Relaxed crystal structures

ZrCu2Hg (Fm-3m), relaxed in r2SCAN+rVV10:
{"group": "Fm-3m", "cell": {"a": 6.318}, "sites": [["Zr", "4a", 0, 0, 0], ["Hg", "4b", 0.5, 0.5, 0.5], ["Cu", "8c", 0.25, 0.25, 0.25]]}

HgCd (P4/mmm), relaxed in r2SCAN+rVV10:
{"group": "P4/mmm", "cell": {"a": 3.908, "c": 2.929}, "sites": [["Cd", "1a", 0, 0, 0], ["Hg", "1d", 0.5, 0.5, 0.5]]}

HgZn2 (P6/mmm), relaxed in r2SCAN+rVV10:
{"group": "P6/mmm", "cell": {"a": 4.319, "c": 3.33}, "sites": [["Hg", "1a", 0, 0, 0], ["Zn", "2d", "1/3", "2/3", 0.5]]}

Li2HgSn (Fm-3m), relaxed in r2SCAN+rVV10:
{"group": "Fm-3m", "cell": {"a": 6.634}, "sites": [["Sn", "4a", 0, 0, 0], ["Hg", "4b", 0.5, 0.5, 0.5], ["Li", "8c", 0.25, 0.25, 0.25]]}

Na2HgPb (Fm-3m), relaxed in r2SCAN+rVV10:
{"group": "Fm-3m", "cell": {"a": 7.368}, "sites": [["Pb", "4a", 0, 0, 0], ["Hg", "4b", 0.5, 0.5, 0.5], ["Na", "8c", 0.25, 0.25, 0.25]]}

Na2HgPb (F-43m), relaxed in LDA:
{"group": "F-43m", "cell": {"a": 7.195}, "sites": [["Pb", "4a", 0, 0, 0], ["Hg", "4c", 0.25, 0.25, 0.25], ["Na", "4b", 0.5, 0.5, 0.5], ["Na", "4d", 0.75, 0.75, 0.75]]}

LiHg2In (Fm-3m), relaxed in LDA:
{"group": "Fm-3m", "cell": {"a": 6.847}, "sites": [["In", "4a", 0, 0, 0], ["Li", "4b", 0.5, 0.5, 0.5], ["Hg", "8c", 0.25, 0.25, 0.25]]}

Li2HgSn (P4/mmm), relaxed in LDA:
{"group": "P4/mmm", "cell": {"a": 3.218, "c": 6.756}, "sites": [["Sn", "1a", 0, 0, 0], ["Hg", "1b", 0, 0, 0.5], ["Li", "2h", 0.5, 0.5, 0.2678]]}

Li2HgSn (I4/mmm), relaxed in LDA:
{"group": "I4/mmm", "cell": {"a": 4.255, "c": 7.843}, "sites": [["Li", "4d", 0, 0.5, 0.25], ["Hg", "2a", 0, 0, 0], ["Sn", "2b", 0, 0, 0.5]]}

Li2HgPb (P4/mmm), relaxed in r2SCAN+rVV10:
{"group": "P4/mmm", "cell": {"a": 3.35, "c": 6.983}, "sites": [["Pb", "1a", 0, 0, 0], ["Hg", "1b", 0, 0, 0.5], ["Li", "2h", 0.5, 0.5, 0.2731]]}
